Relaxed structures: Pnma Pd3B(001) on F-43m InSb(110)

3 cells of Pd3B(001) on 4 of InSb(110), with [110] along [1-10]; the film is strained by −0.9% and −2.6% in the plane and +2.3% along its normal. The learned potential PET-MAD placed the film on the substrate, for up to three pairs of terminations. DFT then relaxed up to 6 Å on each side of the interface, with the rest of the substrate held and the rest of the film rigid, and the same atoms of each slab alone.

The interface (30 B, 40 In, 90 Pd and 40 Sb atoms), relaxed in r2SCAN+rVV10:
200
Lattice="9.2313 0 0 0 13.055 0 0 0 48" pbc="T T F"
Sb 0 5.098 7.159
Sb 4.616 5.098 7.159
Sb 0 11.625 7.159
Sb 4.616 11.625 7.159
In 2.305 3.734 7.976
In 6.92 3.734 7.976
In 2.305 10.262 7.976
In 6.92 10.262 7.976
In 0.006 6.472 9.66
In 4.622 6.472 9.66
In 0.006 13 9.66
In 4.622 13 9.66
Sb 2.314 1.583 9.754
Sb 6.93 1.583 9.754
Sb 2.314 8.11 9.754
Sb 6.93 8.11 9.754
In 2.308 3.264 12.029
In 6.923 3.264 12.029
Sb 0 4.896 12.029
Sb 4.616 4.896 12.029
In 2.308 9.791 12.029
In 6.923 9.791 12.029
Sb 0 11.423 12.029
Sb 4.616 11.423 12.029
In 0 0 14.336
In 4.616 0 14.336
Sb 2.308 1.632 14.336
Sb 6.923 1.632 14.336
In 0 6.528 14.336
In 4.616 6.528 14.336
Sb 2.308 8.159 14.336
Sb 6.923 8.159 14.336
In 2.308 3.264 16.644
In 6.923 3.264 16.644
Sb 0 4.896 16.644
Sb 4.616 4.896 16.644
In 2.308 9.791 16.644
In 6.923 9.791 16.644
Sb 0 11.423 16.644
Sb 4.616 11.423 16.644
In 0 0 18.952
In 4.616 0 18.952
Sb 2.308 1.632 18.952
Sb 6.923 1.632 18.952
In 0 6.528 18.952
In 4.616 6.528 18.952
Sb 2.308 8.159 18.952
Sb 6.923 8.159 18.952
In 2.308 3.264 21.26
In 6.923 3.264 21.26
Sb 0 4.896 21.26
Sb 4.616 4.896 21.26
In 2.308 9.791 21.26
In 6.923 9.791 21.26
Sb 0 11.423 21.26
Sb 4.616 11.423 21.26
In 0 0 23.568
In 4.616 0 23.568
Sb 2.308 1.632 23.568
Sb 6.923 1.632 23.568
In 0 6.528 23.568
In 4.616 6.528 23.568
Sb 2.308 8.159 23.568
Sb 6.923 8.159 23.568
In 2.367 3.33 25.836
In 6.757 3.292 25.809
Sb 9.159 4.756 25.756
In 6.954 9.868 25.771
Sb 0.086 11.393 25.846
Sb 4.624 11.448 25.907
Sb 4.587 5.08 25.972
In 2.378 9.712 25.955
Sb 7.277 8.056 27.953
Sb 6.562 1.667 28.145
In 4.761 6.812 28.317
In 8.805 5.455 28.434
In 8.935 12.377 28.433
In 5.564 12.014 28.546
Sb 2.458 8.446 28.555
Sb 2.136 3.293 28.758
Pd 7.469 10.147 29.527
Pd 1.338 1.017 29.809
Pd 0.083 7.962 29.818
Pd 4.722 9.693 29.933
Pd 6.793 3.598 29.996
Pd 4.372 4.889 30.067
Pd 1.68 5.498 30.126
Pd 3.35 12.13 30.061
Pd 7.935 1.011 30.269
B 3.235 1.039 30.411
B 6.241 5.581 30.395
B 0.017 9.92 30.446
Pd 5.206 1.369 30.621
Pd 6.334 7.611 30.771
Pd 2.037 9.838 30.823
Pd 0.21 3.257 31.004
Pd 8.222 5.68 31.001
Pd 3.423 7.453 30.969
Pd 0.13 11.838 31.063
Pd 3.03 2.931 31.188
Pd 6.283 11.908 31.159
B 5.174 3.251 31.583
B 8.27 7.653 31.709
B 2.143 11.783 31.745
B 4.399 8.99 31.961
B 1.183 4.715 32.122
B 7.374 0.324 32.19
Pd 2.903 0.569 32.534
Pd 5.963 5.024 32.471
Pd 9.082 9.383 32.533
Pd 7.066 2.406 32.583
Pd 0.957 6.801 32.558
Pd 4.031 11.014 32.583
Pd 0.129 0.947 32.733
Pd 3.173 5.248 32.7
Pd 6.311 9.585 32.689
Pd 5.538 0.234 33.4
Pd 8.643 4.573 33.447
Pd 4.79 7.383 33.39
Pd 2.546 8.879 33.399
Pd 1.638 3.057 33.511
Pd 7.82 11.75 33.474
Pd 4.472 2.838 33.567
Pd 7.553 7.194 33.591
Pd 1.401 11.506 33.627
B 8.825 2.576 34.039
B 2.774 6.892 34.03
B 5.784 11.26 34.012
B 3.425 1.297 34.594
B 6.486 5.65 34.586
B 0.326 9.996 34.657
Pd 1.632 5.381 35.043
Pd 4.724 9.708 35.045
Pd 7.782 1.01 35.052
Pd 6.681 3.607 35.141
Pd 4.487 5.189 35.144
Pd 0.547 7.956 35.139
Pd 3.628 12.299 35.144
Pd 1.424 0.816 35.164
Pd 7.563 9.523 35.166
Pd 5.152 1.429 35.929
Pd 2.943 3.005 35.92
Pd 8.229 5.781 35.929
Pd 6.02 7.357 35.92
Pd 2.075 10.133 35.929
Pd 9.097 11.708 35.92
Pd 0.112 3.181 36.023
Pd 3.189 7.533 36.023
Pd 6.267 11.885 36.023
B 4.943 3.481 36.493
B 8.02 7.833 36.493
B 1.866 12.185 36.493
B 7.35 0.362 37.072
B 1.196 4.714 37.072
B 4.273 9.066 37.072
Pd 2.945 0.66 37.551
Pd 0.117 0.834 37.629
Pd 7.128 2.403 37.627
Pd 6.022 5.011 37.551
Pd 3.194 5.186 37.629
Pd 0.974 6.755 37.627
Pd 9.099 9.363 37.551
Pd 6.271 9.538 37.629
Pd 4.051 11.107 37.627
Pd 5.589 0.215 38.382
Pd 1.646 3.006 38.375
Pd 8.666 4.567 38.382
Pd 4.723 7.358 38.375
Pd 2.512 8.919 38.382
Pd 7.8 11.709 38.375
Pd 4.479 2.83 38.496
Pd 7.556 7.182 38.496
Pd 1.402 11.534 38.496
B 8.864 2.499 38.992
B 2.71 6.851 38.992
B 5.787 11.202 38.992
B 3.39 1.28 39.573
B 6.467 5.631 39.573
B 0.313 9.983 39.573
Pd 7.804 1.003 39.991
Pd 1.649 5.355 39.991
Pd 4.727 9.707 39.991
Pd 1.376 0.842 40.164
Pd 6.718 3.585 40.164
Pd 4.453 5.194 40.164
Pd 0.564 7.937 40.164
Pd 7.53 9.546 40.164
Pd 3.641 12.288 40.164
Pd 2.881 2.988 40.846
Pd 0.118 3.187 40.849
Pd 5.958 7.34 40.846
Pd 3.195 7.539 40.849
Pd 9.035 11.691 40.846
Pd 6.272 11.891 40.849
Pd 5.156 1.372 40.85
B 4.854 3.358 40.868
Pd 8.233 5.723 40.85
B 7.931 7.71 40.868
Pd 2.079 10.075 40.85
B 1.777 12.062 40.868

The strained slab of Pnma Pd3B(001) alone (30 B and 90 Pd atoms), relaxed in r2SCAN+rVV10:
120
Lattice="9.2313 0 0 0 13.055 0 0 0 24" pbc="T T F"
Pd 1.334 0.822 6.692
Pd 7.8 1.019 6.689
B 3.31 1.195 6.661
Pd 6.691 3.562 6.699
Pd 4.411 5.173 6.692
Pd 1.647 5.37 6.688
B 6.387 5.547 6.659
Pd 0.537 7.914 6.698
Pd 7.488 9.524 6.692
Pd 4.724 9.722 6.689
B 0.233 9.899 6.66
Pd 3.614 12.265 6.699
Pd 5.172 1.426 7.39
Pd 2.906 3.027 7.397
Pd 8.249 5.777 7.388
Pd 5.983 7.378 7.398
Pd 2.095 10.129 7.39
Pd 9.06 11.73 7.397
Pd 0.106 3.191 7.556
Pd 3.183 7.543 7.556
Pd 6.26 11.895 7.556
B 4.929 3.488 7.959
B 8.008 7.838 7.958
B 1.851 12.191 7.959
B 7.32 0.343 8.552
B 1.165 4.695 8.551
B 4.242 9.046 8.552
Pd 2.944 0.681 9.034
Pd 6.021 5.033 9.034
Pd 9.098 9.384 9.034
Pd 0.108 0.857 9.162
Pd 7.134 2.41 9.166
Pd 3.185 5.208 9.162
Pd 0.979 6.762 9.166
Pd 6.263 9.56 9.162
Pd 4.057 11.114 9.166
Pd 5.589 0.243 9.912
Pd 1.655 3.034 9.906
Pd 8.666 4.595 9.911
Pd 4.732 7.386 9.906
Pd 2.512 8.947 9.912
Pd 7.81 11.738 9.906
Pd 4.488 2.859 9.985
Pd 7.564 7.211 9.985
Pd 1.411 11.563 9.985
B 8.889 2.547 10.481
B 2.735 6.898 10.481
B 5.813 11.249 10.481
B 3.406 1.332 11.045
B 6.483 5.684 11.045
B 0.329 10.036 11.045
Pd 7.796 1.019 11.528
Pd 1.641 5.371 11.528
Pd 4.718 9.723 11.529
Pd 1.399 0.836 11.615
Pd 6.679 3.627 11.619
Pd 4.476 5.188 11.615
Pd 0.525 7.978 11.619
Pd 7.553 9.54 11.615
Pd 3.602 12.33 11.619
Pd 5.145 1.444 12.384
Pd 2.936 3.019 12.375
Pd 8.222 5.795 12.384
Pd 6.013 7.371 12.375
Pd 2.068 10.147 12.384
Pd 9.09 11.723 12.375
Pd 0.105 3.196 12.478
Pd 3.183 7.548 12.478
Pd 6.26 11.899 12.478
B 4.936 3.496 12.948
B 8.013 7.848 12.948
B 1.859 12.199 12.948
B 7.343 0.377 13.527
B 1.189 4.729 13.527
B 4.266 9.08 13.527
Pd 2.938 0.674 14.006
Pd 6.015 5.026 14.006
Pd 9.092 9.378 14.006
Pd 0.11 0.849 14.084
Pd 7.121 2.418 14.082
Pd 3.187 5.201 14.084
Pd 0.967 6.77 14.082
Pd 6.264 9.552 14.084
Pd 4.044 11.121 14.082
Pd 5.582 0.23 14.837
Pd 1.639 3.021 14.83
Pd 8.66 4.582 14.837
Pd 4.716 7.372 14.83
Pd 2.505 8.933 14.837
Pd 7.793 11.724 14.83
Pd 4.473 2.845 14.951
Pd 7.55 7.197 14.951
Pd 1.395 11.549 14.951
B 8.857 2.514 15.447
B 2.703 6.865 15.447
B 5.78 11.217 15.447
B 3.383 1.294 16.028
B 6.46 5.646 16.028
B 0.306 9.998 16.028
Pd 7.797 1.018 16.446
Pd 1.643 5.37 16.446
Pd 4.72 9.721 16.446
Pd 1.369 0.857 16.619
Pd 6.711 3.599 16.619
Pd 4.446 5.209 16.619
Pd 0.557 7.951 16.619
Pd 7.524 9.56 16.619
Pd 3.634 12.303 16.619
Pd 5.149 1.386 17.306
Pd 2.874 3.003 17.301
Pd 0.111 3.202 17.305
B 4.847 3.373 17.323
Pd 8.226 5.738 17.306
Pd 5.951 7.354 17.301
Pd 3.188 7.554 17.305
B 7.924 7.724 17.323
Pd 2.072 10.089 17.306
Pd 9.028 11.706 17.301
Pd 6.266 11.905 17.305
B 1.77 12.076 17.323
